Relaxed structures from a DFT study of In on Ga's site at the extrinsic stacking fault on (0001) in GaN (P63mc)

They can include metastable forms and reference structures, such as a clean host or a free molecule. Learned potentials proposed many of the starting structures, and made any amorphous part.

A guest at one site (Ga131InN132), relaxed in r2SCAN:
264
Lattice="9.551 -5.5143 0 0 11.0286 0 0 0 28.5262" pbc="T T T"
N 4.776 -2.757 1.943
N 7.96 -2.758 1.943
N 0 0 1.944
N 3.184 0 1.944
N 6.367 0 1.943
N 1.592 2.757 1.944
N 4.775 2.757 1.943
N 7.959 2.757 1.943
N 0 5.514 1.943
N 3.184 5.514 1.943
N 6.368 5.514 1.943
N 1.592 8.272 1.943
Ga 6.368 -3.676 2.582
Ga 1.592 -0.919 2.584
Ga 4.776 -0.919 2.584
Ga 7.96 -0.92 2.582
Ga 0 1.838 2.584
Ga 3.184 1.838 2.584
Ga 6.367 1.838 2.582
Ga 1.592 4.595 2.584
Ga 4.776 4.595 2.582
Ga 7.959 4.595 2.584
Ga 0 7.353 2.582
Ga 3.184 7.353 2.582
N 6.369 -3.676 4.531
N 1.592 -0.919 4.534
N 4.776 -0.919 4.534
N 7.96 -0.92 4.531
N 0 1.838 4.534
N 3.184 1.838 4.534
N 6.367 1.838 4.531
N 1.592 4.596 4.534
N 4.775 4.594 4.531
N 7.959 4.595 4.534
N 0.001 7.353 4.531
N 3.184 7.353 4.531
Ga 7.959 -2.757 5.173
Ga 0 0 5.174
Ga 3.184 0 5.174
Ga 6.369 0 5.171
Ga 9.55 0.001 5.171
Ga 1.592 2.758 5.174
Ga 4.776 2.757 5.173
Ga 7.959 2.755 5.171
Ga 3.185 5.516 5.171
Ga 6.366 5.515 5.171
Ga 1.592 8.271 5.173
Ga 4.776 8.27 5.171
N 7.96 -2.757 7.124
N 3.186 -0.001 7.125
N 6.372 0 7.12
N 9.549 0.004 7.12
N 1.592 2.76 7.125
N 4.776 2.757 7.124
N 7.957 2.753 7.12
N 3.187 5.518 7.12
N 6.363 5.515 7.12
N 9.549 5.513 7.125
N 1.592 8.272 7.124
N 4.778 8.267 7.12
Ga 1.592 -0.92 7.764
Ga 4.784 -0.924 7.753
Ga 7.962 -0.919 7.765
Ga 0 1.838 7.764
Ga 3.184 1.838 7.763
Ga 6.366 1.836 7.765
Ga 9.55 1.841 7.765
Ga 1.592 4.605 7.753
Ga 4.773 4.595 7.765
Ga 7.951 4.59 7.753
Ga 3.185 7.355 7.765
Ga 6.369 7.35 7.765
N 1.592 -0.916 9.717
N 4.797 -0.931 9.696
N 7.968 -0.921 9.717
N 0.003 1.837 9.717
N 3.181 1.837 9.717
N 6.362 1.832 9.717
N 9.549 1.846 9.717
N 1.592 4.62 9.696
N 4.768 4.593 9.717
N 7.938 4.583 9.696
N 6.373 7.347 9.717
N 3.186 7.36 9.717
Ga 3.209 -0.014 10.327
Ga 1.592 2.786 10.327
Ga 9.526 5.5 10.327
Ga 4.784 -2.76 10.356
Ga 7.963 -2.759 10.359
Ga 6.375 -0.006 10.356
Ga 4.772 2.755 10.359
Ga 7.951 2.754 10.356
Ga 0.002 5.523 10.356
Ga 3.183 5.523 10.356
Ga 6.361 5.509 10.356
Ga 1.592 8.276 10.359
N 7.965 -2.76 12.315
N 3.313 -0.074 12.26
N 6.393 -0.01 12.311
N 9.548 0.027 12.311
N 7.938 2.741 12.311
N 4.771 2.754 12.315
N 1.592 2.906 12.26
N 9.422 5.44 12.26
N 3.188 5.541 12.311
N 6.343 5.504 12.311
N 1.592 8.278 12.315
N 4.797 8.255 12.311
Ga 6.373 -1.841 12.958
Ga 9.537 -1.801 12.955
In 1.592 0.919 12.957
Ga 4.815 0.914 12.955
Ga 7.96 0.919 12.961
Ga 9.527 3.645 12.955
Ga 3.199 3.713 12.955
Ga 6.362 3.673 12.958
Ga 1.592 6.44 12.958
Ga 4.776 6.433 12.961
Ga 7.921 6.428 12.955
Ga 3.208 9.16 12.955
N 7.958 -4.593 14.914
N 6.366 -1.837 14.914
N 9.549 -1.838 14.914
N 4.777 0.921 14.914
N 7.96 0.919 14.917
N 3.186 3.676 14.914
N 6.369 3.677 14.914
N 1.592 6.432 14.914
N 4.776 6.433 14.917
N 0.002 9.188 14.914
N 3.183 9.188 14.914
N 1.592 0.919 15.073
Ga 6.365 -3.674 15.56
Ga 9.534 -3.666 15.595
Ga 4.774 -0.918 15.557
Ga 7.957 -0.918 15.56
Ga 3.201 1.848 15.595
Ga 6.37 1.84 15.56
Ga 1.592 4.593 15.557
Ga 4.779 4.596 15.56
Ga 7.961 4.596 15.557
Ga 0.001 7.349 15.56
Ga 3.183 7.349 15.56
Ga 1.592 10.089 15.595
N 6.366 -3.674 17.514
N 9.54 -3.67 17.542
N 4.774 -0.918 17.512
N 7.957 -0.918 17.514
N 3.196 1.845 17.542
N 6.37 1.84 17.514
N 1.592 4.593 17.512
N 4.779 4.596 17.514
N 7.961 4.596 17.512
N 0.001 7.349 17.514
N 3.183 7.349 17.514
N 1.592 10.096 17.542
Ga 4.773 -2.757 18.157
Ga 7.951 -2.752 18.17
Ga 0 0 18.166
Ga 3.185 0 18.166
Ga 6.366 0.002 18.157
Ga 1.592 2.758 18.166
Ga 4.785 2.762 18.17
Ga 7.962 2.757 18.157
Ga -0.001 5.511 18.157
Ga 3.185 5.511 18.157
Ga 6.37 5.516 18.157
Ga 1.592 8.261 18.17
N 4.775 -2.757 20.108
N 7.955 -2.755 20.117
N 0 -0.001 20.115
N 3.185 -0.001 20.115
N 6.367 0.001 20.108
N 1.592 2.758 20.115
N 4.78 2.759 20.117
N 7.961 2.757 20.108
N 0 5.513 20.108
N 3.185 5.513 20.108
N 6.368 5.515 20.108
N 1.592 8.267 20.117
Ga 9.55 -3.676 20.751
Ga 4.776 -0.92 20.751
Ga 7.958 -0.917 20.752
Ga 3.185 1.839 20.751
Ga 6.37 1.838 20.752
Ga 1.592 4.596 20.751
Ga 4.777 4.597 20.752
Ga 7.959 4.595 20.751
Ga -0.001 7.35 20.752
Ga 3.185 7.35 20.752
Ga 6.365 7.352 20.752
Ga 1.592 10.108 20.751
N 6.367 -3.677 22.701
N 1.592 -0.92 22.701
N 4.777 -0.92 22.701
N 7.959 -0.918 22.701
N 0 1.838 22.701
N 3.184 1.838 22.701
N 6.369 1.837 22.701
N 1.592 4.596 22.701
N 4.776 4.596 22.701
N 7.959 4.595 22.701
N 0 7.352 22.701
N 3.185 7.352 22.701
Ga 4.776 -2.757 23.341
Ga 7.959 -2.757 23.34
Ga 0 0 23.34
Ga 3.184 0 23.34
Ga 6.368 0 23.341
Ga 1.592 2.757 23.34
Ga 4.776 2.757 23.34
Ga 7.96 2.757 23.341
Ga 0 5.514 23.341
Ga 3.184 5.514 23.341
Ga 6.368 5.514 23.341
Ga 1.592 8.271 23.34
N 4.776 -2.757 25.291
N 7.959 -2.757 25.29
N 0 0 25.29
N 3.184 0 25.29
N 6.367 0 25.291
N 1.592 2.757 25.29
N 4.776 2.757 25.29
N 7.96 2.757 25.291
N 0 5.514 25.291
N 3.184 5.514 25.291
N 6.368 5.514 25.291
N 1.592 8.271 25.29
Ga 6.368 -3.676 25.93
Ga 1.592 -0.919 25.93
Ga 4.776 -0.919 25.93
Ga 7.959 -0.919 25.93
Ga 0 1.838 25.93
Ga 3.184 1.838 25.93
Ga 6.368 1.838 25.93
Ga 1.592 4.595 25.93
Ga 4.776 4.595 25.93
Ga 7.96 4.595 25.93
Ga 0 7.352 25.93
Ga 3.184 7.352 25.93
N 6.368 -3.676 27.88
N 1.592 -0.919 27.88
N 4.776 -0.919 27.88
N 7.959 -0.919 27.88
N 0 1.838 27.88
N 3.184 1.838 27.88
N 6.368 1.838 27.88
N 1.592 4.595 27.88
N 4.776 4.595 27.88
N 7.96 4.595 27.88
N 0 7.352 27.88
N 3.184 7.352 27.88
Ga 4.776 -2.757 28.52
Ga 7.96 -2.758 28.519
Ga 0 0 28.52
Ga 3.184 0 28.52
Ga 6.367 0 28.52
Ga 1.592 2.757 28.52
Ga 4.775 2.757 28.519
Ga 7.959 2.757 28.52
Ga 0 5.514 28.52
Ga 3.184 5.514 28.52
Ga 6.368 5.514 28.52
Ga 1.592 8.272 28.519

A guest at one site (Ga131InN132), relaxed in r2SCAN:
264
Lattice="9.551 -5.5143 0 0 11.0286 0 0 0 28.5262" pbc="T T T"
N 4.776 -2.758 1.946
N 7.96 -2.758 1.946
N 0 -0.001 1.946
N 3.184 -0.001 1.946
N 6.368 -0.001 1.946
N 1.592 2.757 1.946
N 4.776 2.757 1.946
N 7.959 2.756 1.946
N 0 5.514 1.946
N 3.184 5.514 1.946
N 6.368 5.514 1.946
N 1.592 8.271 1.946
Ga 6.368 -3.677 2.586
Ga 1.592 -0.919 2.586
Ga 4.776 -0.919 2.586
Ga 7.96 -0.92 2.586
Ga 0.001 1.837 2.586
Ga 3.184 1.838 2.586
Ga 6.368 1.837 2.586
Ga 1.592 4.595 2.586
Ga 4.776 4.595 2.586
Ga 7.96 4.595 2.586
Ga 0 7.352 2.586
Ga 3.184 7.352 2.586
N 6.368 -3.677 4.535
N 1.592 -0.919 4.536
N 4.776 -0.919 4.536
N 7.96 -0.92 4.536
N 0.001 1.837 4.536
N 3.184 1.838 4.535
N 6.368 1.837 4.536
N 1.593 4.595 4.536
N 4.776 4.595 4.536
N 7.959 4.595 4.536
N 0 7.352 4.535
N 3.184 7.352 4.536
Ga 4.777 -2.758 5.175
Ga 7.959 -2.758 5.175
Ga 0 -0.001 5.176
Ga 3.184 0 5.175
Ga 6.368 -0.001 5.176
Ga 1.592 2.757 5.175
Ga 4.776 2.757 5.175
Ga 7.96 2.756 5.175
Ga 0.001 5.514 5.175
Ga 3.184 5.514 5.176
Ga 6.367 5.514 5.175
Ga 1.592 8.271 5.175
N 4.777 -2.757 7.125
N 7.96 -2.759 7.125
N 3.184 0 7.125
N 6.369 -0.001 7.126
N 1.592 2.757 7.125
N 4.776 2.757 7.125
N 7.96 2.755 7.125
N 0.002 5.515 7.125
N 3.184 5.515 7.126
N 6.367 5.515 7.125
N 1.591 8.272 7.125
N -0.001 11.027 7.126
Ga 6.368 -3.677 7.768
Ga 1.592 -0.919 7.765
Ga 4.776 -0.919 7.765
Ga 7.963 -0.921 7.763
Ga 0.001 1.838 7.765
Ga 3.184 1.838 7.765
Ga 6.368 1.838 7.765
Ga 1.593 4.595 7.765
Ga 4.776 4.595 7.765
Ga 7.957 4.593 7.763
Ga 0.001 7.352 7.768
Ga 3.184 7.355 7.763
N 6.368 -3.676 9.72
N 1.592 -0.918 9.715
N 4.777 -0.918 9.715
N 7.968 -0.924 9.712
N 0.001 1.836 9.715
N 3.184 1.838 9.716
N 6.368 1.836 9.715
N 1.594 4.595 9.715
N 4.775 4.595 9.715
N 7.952 4.591 9.712
N 0.001 7.352 9.72
N 3.184 7.361 9.712
Ga 6.377 -0.005 10.344
Ga 3.184 5.524 10.344
Ga 9.543 5.509 10.344
Ga 4.777 -2.754 10.357
Ga 7.963 -2.76 10.357
Ga 3.184 0 10.353
Ga 1.592 2.757 10.353
Ga 4.776 2.757 10.353
Ga 7.957 2.755 10.357
Ga 0.004 5.513 10.357
Ga 6.365 5.513 10.357
Ga 1.592 8.275 10.357
N 7.966 -2.763 12.311
N 4.778 -2.749 12.311
N 3.185 0.003 12.309
N 6.389 -0.012 12.289
N 1.595 2.755 12.309
N 4.774 2.755 12.309
N 7.954 2.751 12.311
N 0.009 5.512 12.311
N 3.185 5.538 12.289
N 6.36 5.512 12.311
N 9.531 5.502 12.289
N 1.591 8.279 12.311
Ga 1.568 0.904 12.922
Ga 4.801 0.904 12.922
Ga 3.185 3.705 12.922
Ga 3.185 -1.833 12.956
Ga 6.377 -1.841 12.952
Ga 7.967 0.913 12.952
Ga 0.005 3.674 12.956
Ga 6.364 3.674 12.956
Ga 9.543 3.673 12.952
Ga 1.594 6.442 12.952
Ga 4.775 6.442 12.952
Ga 7.953 6.427 12.952
N 6.39 -1.855 14.906
N 3.185 -1.832 14.912
N 1.464 0.844 14.856
N 4.906 0.844 14.856
N 7.985 0.909 14.906
N 0.007 3.673 14.912
N 6.363 3.673 14.912
N 9.531 3.66 14.906
N 3.185 3.825 14.855
N 7.935 6.423 14.906
N 1.589 6.46 14.906
N 4.78 6.46 14.906
Ga 6.368 -3.676 15.555
Ga 9.513 -3.682 15.551
Ga 4.801 -0.95 15.551
Ga 7.966 -0.923 15.554
In 3.185 1.838 15.552
Ga 6.407 1.832 15.551
Ga 1.578 4.632 15.551
Ga 4.791 4.632 15.551
Ga 7.954 4.592 15.554
Ga 0.001 7.352 15.555
Ga 3.185 7.359 15.554
Ga 1.568 10.078 15.551
N 6.368 -3.677 17.511
N 4.776 -0.921 17.509
N 7.959 -0.919 17.51
N 0 1.839 17.509
N 6.37 1.839 17.509
N 1.591 4.595 17.509
N 4.778 4.595 17.509
N 7.961 4.595 17.51
N 0.001 7.352 17.511
N 3.185 7.351 17.51
N 1.593 10.108 17.509
N 3.185 1.838 17.668
Ga 7.958 -2.757 18.157
Ga 0.002 0 18.156
Ga 3.185 -0.021 18.191
Ga 6.367 0 18.156
Ga 9.55 0.001 18.157
Ga 1.575 2.767 18.191
Ga 4.795 2.767 18.191
Ga 7.962 2.758 18.157
Ga 3.185 5.512 18.156
Ga 6.37 5.515 18.157
Ga 1.592 8.269 18.157
Ga 4.777 8.269 18.157
N 7.959 -2.757 20.108
N 0.002 0 20.109
N 3.185 -0.013 20.135
N 6.367 0 20.109
N 1.582 2.763 20.135
N 4.787 2.763 20.135
N 7.961 2.757 20.108
N 0 5.515 20.108
N 3.184 5.513 20.109
N 6.369 5.515 20.108
N 1.592 8.27 20.108
N 4.777 8.27 20.108
Ga 6.368 -3.677 20.75
Ga 7.96 -0.919 20.749
Ga 3.185 1.838 20.748
Ga 7.96 4.595 20.749
Ga 0.001 7.352 20.75
Ga 3.185 7.352 20.749
Ga 9.546 -3.678 20.759
Ga 4.781 -0.924 20.759
Ga 6.374 1.836 20.759
Ga 1.591 4.601 20.759
Ga 4.778 4.601 20.759
Ga 1.588 10.104 20.759
N 6.368 -3.677 22.701
N 9.549 -3.679 22.707
N 4.779 -0.921 22.707
N 7.961 -0.92 22.701
N 3.184 1.837 22.702
N 6.371 1.836 22.707
N 1.593 4.598 22.707
N 4.776 4.598 22.707
N 7.959 4.594 22.701
N 0.001 7.352 22.701
N 3.184 7.352 22.701
N 1.59 10.107 22.707
Ga 7.959 -2.757 23.344
Ga 3.184 -0.001 23.341
Ga 6.37 -0.002 23.346
Ga 1.593 2.756 23.341
Ga 4.776 2.756 23.341
Ga 7.961 2.757 23.344
Ga 0 5.515 23.344
Ga 3.184 5.516 23.346
Ga 6.369 5.515 23.344
Ga 9.55 5.513 23.346
Ga 1.592 8.269 23.344
Ga 4.776 8.269 23.344
N 7.959 -2.757 25.294
N 0 -0.001 25.295
N 3.184 -0.001 25.292
N 6.368 -0.001 25.295
N 1.592 2.757 25.292
N 4.776 2.757 25.292
N 7.96 2.757 25.294
N 0 5.514 25.294
N 3.184 5.514 25.295
N 6.369 5.514 25.294
N 1.592 8.27 25.294
N 4.776 8.27 25.294
Ga 6.368 -3.677 25.934
Ga 1.593 -0.92 25.932
Ga 4.776 -0.92 25.932
Ga 7.96 -0.92 25.934
Ga 0 1.838 25.932
Ga 3.184 1.837 25.932
Ga 6.368 1.838 25.932
Ga 1.592 4.594 25.932
Ga 4.776 4.594 25.932
Ga 7.96 4.595 25.934
Ga 0.001 7.352 25.934
Ga 3.184 7.352 25.934
N 6.368 -3.677 27.884
N 1.592 -0.92 27.883
N 4.776 -0.92 27.883
N 7.96 -0.92 27.884
N 0 1.838 27.883
N 3.184 1.837 27.882
N 6.368 1.838 27.883
N 1.592 4.595 27.883
N 4.776 4.595 27.883
N 7.959 4.594 27.884
N 0 7.352 27.884
N 3.184 7.352 27.884
Ga 4.776 -2.758 28.523
Ga 7.96 -2.758 28.523
Ga 0.001 -0.001 28.522
Ga 3.184 -0.001 28.522
Ga 6.368 -0.001 28.522
Ga 1.592 2.756 28.522
Ga 4.776 2.756 28.522
Ga 7.959 2.756 28.523
Ga 0.001 5.513 28.523
Ga 3.184 5.513 28.522
Ga 6.368 5.513 28.523
Ga 1.592 8.271 28.523

A guest at one site (Ga131InN132), relaxed in r2SCAN:
264
Lattice="9.551 -5.5143 0 0 11.0286 0 0 0 28.5262" pbc="T T T"
N 4.775 -2.757 1.938
N 7.96 -2.758 1.942
N 0 0 1.943
N 3.183 -0.001 1.942
N 6.367 0 1.939
N 1.591 2.757 1.942
N 4.775 2.757 1.938
N 7.959 2.758 1.942
N 0 5.514 1.938
N 3.183 5.514 1.939
N 6.368 5.513 1.942
N 1.592 8.272 1.942
Ga 6.366 -3.676 2.578
Ga 1.591 -0.919 2.585
Ga 4.776 -0.92 2.579
Ga 7.959 -0.918 2.579
Ga 0 1.837 2.585
Ga 3.184 1.838 2.578
Ga 6.366 1.838 2.579
Ga 1.591 4.596 2.579
Ga 4.774 4.594 2.579
Ga 7.96 4.596 2.585
Ga 0 7.351 2.578
Ga 3.185 7.352 2.579
N 6.365 -3.675 4.527
N 1.591 -0.919 4.537
N 4.777 -0.921 4.528
N 7.959 -0.917 4.528
N 0 1.837 4.537
N 3.186 1.839 4.527
N 6.365 1.837 4.528
N 1.591 4.598 4.528
N 4.773 4.594 4.528
N 7.96 4.596 4.537
N 0 7.35 4.527
N 3.186 7.351 4.528
Ga 4.775 -2.757 5.173
Ga 7.954 -2.754 5.165
Ga 0 0 5.185
Ga 3.189 0.002 5.165
Ga 6.367 0 5.17
Ga 1.597 2.761 5.165
Ga 4.776 2.757 5.173
Ga 7.958 2.751 5.165
Ga 0 5.513 5.173
Ga 3.183 5.514 5.17
Ga 6.362 5.517 5.165
Ga 1.592 8.265 5.165
N 4.774 -2.757 7.124
N 7.948 -2.749 7.112
N 0 0 7.15
N 3.196 0.005 7.112
N 6.367 0 7.119
N 7.957 2.743 7.112
N 1.602 2.766 7.112
N 4.776 2.758 7.124
N 0 5.513 7.124
N 3.183 5.514 7.119
N 6.354 5.519 7.112
N 1.594 8.258 7.112
Ga 1.618 -0.934 7.74
Ga 0 1.869 7.74
Ga 7.932 4.58 7.74
Ga 6.367 -3.676 7.764
Ga 4.781 -0.92 7.766
Ga 7.957 -0.914 7.766
Ga 3.184 1.838 7.764
Ga 6.364 1.834 7.766
Ga 1.594 4.6 7.766
Ga 4.77 4.595 7.766
Ga 3.187 7.348 7.766
Ga 0 7.352 7.764
N 6.372 -3.679 9.719
N 1.723 -0.995 9.671
N 4.801 -0.927 9.718
N 7.953 -0.893 9.718
N 3.178 1.835 9.719
N 6.347 1.82 9.718
N 0 1.99 9.671
N 7.827 4.519 9.67
N 1.597 4.621 9.718
N 4.75 4.587 9.718
N 3.203 7.335 9.718
N 0 7.359 9.719
Ga 4.78 -2.76 10.36
Ga 7.943 -2.721 10.361
In 0 0 10.361
Ga 3.223 -0.004 10.361
Ga 6.367 0 10.367
Ga 7.935 2.725 10.361
Ga 1.607 2.793 10.361
Ga 4.771 2.755 10.36
Ga 0 5.52 10.36
Ga 3.183 5.514 10.367
Ga 6.328 5.51 10.361
Ga 1.615 8.24 10.361
N 4.774 -2.756 12.317
N 7.956 -2.757 12.319
N 3.185 0.003 12.319
N 6.367 0 12.322
N 1.595 2.757 12.319
N 4.777 2.758 12.317
N 7.96 2.755 12.319
N 0 5.513 12.317
N 3.183 5.514 12.322
N 6.366 5.517 12.319
N 1.59 8.269 12.319
N 0 0 12.478
Ga 7.942 -4.585 13
Ga 3.182 -1.837 12.961
Ga 6.363 -1.837 12.965
Ga 1.609 0.929 13
Ga 4.778 0.922 12.965
Ga 7.96 0.915 12.965
Ga 0 3.674 12.961
Ga 3.187 3.677 12.965
Ga 6.369 3.677 12.961
Ga 1.591 6.43 12.965
Ga 4.773 6.436 12.965
Ga 0 9.17 13
N 7.947 -4.589 14.947
N 3.181 -1.837 14.916
N 6.364 -1.838 14.919
N 1.603 0.926 14.947
N 4.777 0.922 14.919
N 7.96 0.916 14.919
N 0 3.674 14.916
N 3.187 3.677 14.919
N 6.369 3.677 14.916
N 1.59 6.43 14.919
N 4.773 6.436 14.919
N 0 9.177 14.947
Ga 6.358 -3.671 15.573
Ga 1.592 -0.919 15.569
Ga 4.773 -0.917 15.559
Ga 7.958 -0.922 15.559
Ga 0 1.839 15.569
Ga 3.192 1.843 15.573
Ga 6.37 1.839 15.559
Ga 1.592 4.592 15.559
Ga 4.778 4.597 15.559
Ga 7.958 4.595 15.569
Ga 0 7.342 15.573
Ga 3.18 7.353 15.559
N 6.362 -3.674 17.523
N 1.592 -0.92 17.521
N 4.774 -0.918 17.513
N 7.958 -0.921 17.513
N 0 1.839 17.521
N 3.188 1.841 17.523
N 6.369 1.838 17.513
N 1.592 4.593 17.513
N 4.776 4.596 17.513
N 7.958 4.595 17.521
N 0 7.347 17.523
N 3.182 7.353 17.513
Ga 4.771 -2.755 18.16
Ga 7.957 -2.757 18.16
Ga 0 0 18.161
Ga 3.184 0.001 18.16
Ga 6.367 0 18.155
Ga 1.593 2.757 18.16
Ga 4.779 2.759 18.16
Ga 7.959 2.756 18.16
Ga 0 5.51 18.16
Ga 3.183 5.514 18.155
Ga 6.366 5.515 18.16
Ga 1.591 8.27 18.16
N 4.773 -2.756 20.109
N 7.958 -2.757 20.109
N 0 0 20.11
N 3.184 0 20.109
N 6.367 0 20.106
N 1.592 2.757 20.109
N 4.777 2.758 20.109
N 7.959 2.756 20.109
N 0 5.512 20.109
N 3.183 5.514 20.106
N 6.367 5.514 20.109
N 1.591 8.271 20.109
Ga 6.366 -3.676 20.748
Ga 1.592 -0.919 20.748
Ga 4.775 -0.919 20.749
Ga 7.958 -0.919 20.749
Ga 0 1.838 20.748
Ga 3.184 1.838 20.748
Ga 6.367 1.837 20.749
Ga 1.592 4.595 20.749
Ga 4.775 4.596 20.749
Ga 7.959 4.595 20.748
Ga 0 7.351 20.748
Ga 3.183 7.352 20.749
N 6.367 -3.676 22.698
N 1.592 -0.919 22.698
N 4.775 -0.919 22.698
N 7.959 -0.919 22.698
N 0 1.838 22.698
N 3.184 1.838 22.698
N 6.367 1.838 22.698
N 1.592 4.595 22.698
N 4.775 4.595 22.698
N 7.959 4.595 22.698
N 0 7.352 22.698
N 3.183 7.352 22.698
Ga 4.775 -2.757 23.338
Ga 7.959 -2.758 23.338
Ga 0 0 23.338
Ga 3.183 0 23.338
Ga 6.367 0 23.338
Ga 1.592 2.757 23.338
Ga 4.775 2.757 23.338
Ga 7.959 2.757 23.338
Ga 0 5.514 23.338
Ga 3.183 5.514 23.338
Ga 6.367 5.514 23.338
Ga 1.591 8.271 23.338
N 4.775 -2.757 25.288
N 7.959 -2.758 25.288
N 0 0 25.288
N 3.183 0 25.288
N 6.367 0 25.288
N 1.591 2.757 25.288
N 4.775 2.757 25.288
N 7.959 2.757 25.288
N 0 5.514 25.288
N 3.183 5.514 25.288
N 6.367 5.514 25.288
N 1.591 8.271 25.288
Ga 6.367 -3.677 25.928
Ga 1.591 -0.919 25.928
Ga 4.775 -0.919 25.927
Ga 7.959 -0.92 25.927
Ga 0 1.838 25.928
Ga 3.183 1.838 25.928
Ga 6.367 1.838 25.927
Ga 1.591 4.595 25.927
Ga 4.775 4.595 25.927
Ga 7.959 4.595 25.928
Ga 0 7.352 25.928
Ga 3.183 7.352 25.927
N 6.367 -3.677 27.878
N 1.591 -0.919 27.878
N 4.775 -0.919 27.877
N 7.959 -0.92 27.877
N 0 1.837 27.878
N 3.183 1.838 27.878
N 6.368 1.838 27.877
N 1.592 4.595 27.877
N 4.776 4.595 27.877
N 7.959 4.595 27.878
N 0 7.353 27.878
N 3.183 7.352 27.877
Ga 4.775 -2.757 28.515
Ga 7.959 -2.758 28.518
Ga 0 0 28.519
Ga 3.183 -0.001 28.518
Ga 6.367 0 28.516
Ga 1.591 2.757 28.518
Ga 4.775 2.757 28.515
Ga 7.959 2.758 28.518
Ga 0 5.514 28.515
Ga 3.183 5.514 28.516
Ga 6.367 5.514 28.518
Ga 1.592 8.272 28.518
